Relaxed surfaces of MoO3 (P21/c)

Miller indices refer to the conventional cell with roughly a = 7.2 Å, b = 7.6 Å, c = 10.5 Å, beta = 132.0°. A slab's termination, or an adsorbate's site, needn't be the most stable one. Unless it was free, the lattice is the bulk crystal's, which may come from another functional.

A (001) slab (8 Mo and 24 O atoms), relaxed in r2SCAN with the first 4 atoms held:
32
Lattice="7.191 0 0 0 7.6176 0 0 0 22.4729" pbc="T T F"
O 1.664 0.103 11.218
O 5.834 4.217 11.206
O 1.664 3.401 11.267
O 5.835 7.514 11.255
O 2.168 7.226 7.132
O 5.266 3.756 7.154
O 0.086 0.125 8.826
Mo 5.517 4.052 8.775
Mo 1.945 7.307 8.781
O 0.194 3.691 8.871
O 5.63 5.808 8.883
O 2.083 1.82 9.047
O 1.791 5.618 9.281
O 3.783 7.491 9.32
O 3.693 3.943 9.38
O 5.454 1.976 9.454
Mo 5.582 0.224 9.606
Mo 1.907 3.487 9.588
Mo 5.592 4.131 12.885
Mo 1.917 7.394 12.866
O 2.044 5.641 13.018
O 3.806 3.674 13.093
O 3.715 0.127 13.153
O 5.708 2 13.192
O 5.416 5.797 13.426
O 1.868 1.809 13.589
O 0.113 3.926 13.602
O 0.222 7.493 13.647
Mo 5.554 0.311 13.692
Mo 1.982 3.566 13.698
O 5.331 0.391 15.341
O 2.233 3.861 15.319

A (001) slab (8 Mo and 24 O atoms), relaxed in HSE06+D4 with the first 18 atoms held:
32
Lattice="7.191 0 0 0 7.6176 0 0 0 22.4729" pbc="T T F"
O 5.266 3.756 5.904
O 2.168 7.226 5.882
Mo 5.517 4.052 7.525
Mo 1.945 7.307 7.531
O 0.086 0.125 7.576
O 0.194 3.691 7.621
O 5.63 5.808 7.633
O 2.083 1.82 7.797
O 1.791 5.618 8.031
O 3.693 3.943 8.13
O 3.783 7.491 8.07
O 5.454 1.976 8.204
Mo 1.907 3.487 8.338
Mo 5.582 0.224 8.356
O 1.664 0.103 9.968
O 1.664 3.401 10.017
O 5.834 4.217 9.956
O 5.835 7.514 10.005
Mo 5.603 4.149 11.622
Mo 1.889 7.385 11.604
O 1.952 5.645 11.741
O 3.686 0.048 11.938
O 5.614 1.977 11.89
O 3.813 3.759 11.872
O 5.497 5.808 12.144
O 1.935 1.842 12.298
O 0.086 3.841 12.324
Mo 5.523 0.319 12.412
Mo 1.986 3.574 12.421
O 0.226 7.581 12.372
O 5.336 0.414 14.049
O 2.189 3.867 14.033
